Relaxed structures: SiH on phosphorene

In the stack, the two sheets are strained by up to about 3% to share a cell.

The stack (H24P40Si24), relaxed in r2SCAN+rVV10:
88
Lattice="11.4213 0 0 3.8838 13.3485 0 0 0 22.4926" pbc="T T F"
P 5.359 0.241 6.995
P 11.07 0.239 7.011
P 5.123 2.429 6.987
P 10.836 2.425 7.005
P 1.564 2.908 7.007
P 7.274 2.91 6.982
P 7.044 5.099 6.989
P 12.758 5.097 7.007
P 3.486 5.581 7.013
P 9.194 5.581 6.988
P 3.252 7.769 7.013
P 8.962 7.77 7.002
P 5.402 8.252 7.014
P 11.113 8.251 7.003
P 5.175 10.441 7.011
P 10.887 10.441 7.01
P 7.327 10.921 7.006
P 13.038 10.92 7.01
P 7.093 13.107 7.002
P 12.805 13.105 7.012
P 2.508 0.243 9.081
P 8.21 0.246 9.086
P 2.273 2.43 9.083
P 7.971 2.433 9.058
P 4.428 2.907 9.065
P 10.123 2.909 9.077
P 4.197 5.096 9.087
P 9.894 5.097 9.063
P 6.352 5.575 9.069
P 12.046 5.576 9.081
P 6.111 7.765 9.09
P 11.812 7.765 9.081
P 2.544 8.247 9.091
P 8.264 8.246 9.081
P 8.03 10.441 9.084
P 13.739 10.439 9.09
P 4.471 10.922 9.09
P 10.181 10.923 9.086
P 4.238 13.111 9.09
P 9.941 13.115 9.074
H 4.129 2.389 11.782
H 7.938 2.392 11.785
H 11.747 2.392 11.77
H 2.249 5.731 11.771
H 6.051 5.731 11.785
H 9.861 5.734 11.781
H 4.171 9.066 11.77
H 7.974 9.068 11.783
H 11.784 9.072 11.773
H 6.092 12.399 11.775
H 9.898 12.402 11.783
H 13.707 12.404 11.769
Si 4.13 2.389 13.276
Si 7.941 2.39 13.278
Si 11.748 2.39 13.263
Si 2.248 5.728 13.264
Si 6.052 5.73 13.278
Si 9.864 5.73 13.274
Si 4.17 9.065 13.263
Si 7.976 9.066 13.276
Si 11.787 9.067 13.267
Si 6.092 12.4 13.268
Si 9.901 12.401 13.276
Si 13.709 12.401 13.262
Si 0.308 0.174 14.004
Si 4.114 0.172 14.005
Si 7.926 0.171 14.006
Si 2.229 3.512 14.005
Si 6.038 3.51 14.005
Si 9.849 3.511 14.006
Si 4.151 6.85 14.006
Si 7.962 6.848 14.006
Si 11.771 6.85 14.005
Si 6.074 10.185 14.006
Si 9.886 10.184 14.006
Si 13.692 10.186 14.004
H 0.309 0.172 15.497
H 4.115 0.17 15.497
H 7.924 0.17 15.498
H 2.23 3.511 15.498
H 6.038 3.509 15.497
H 9.847 3.509 15.498
H 4.152 6.848 15.499
H 7.961 6.847 15.498
H 11.771 6.848 15.498
H 6.076 10.183 15.498
H 9.884 10.182 15.498
H 13.693 10.184 15.497
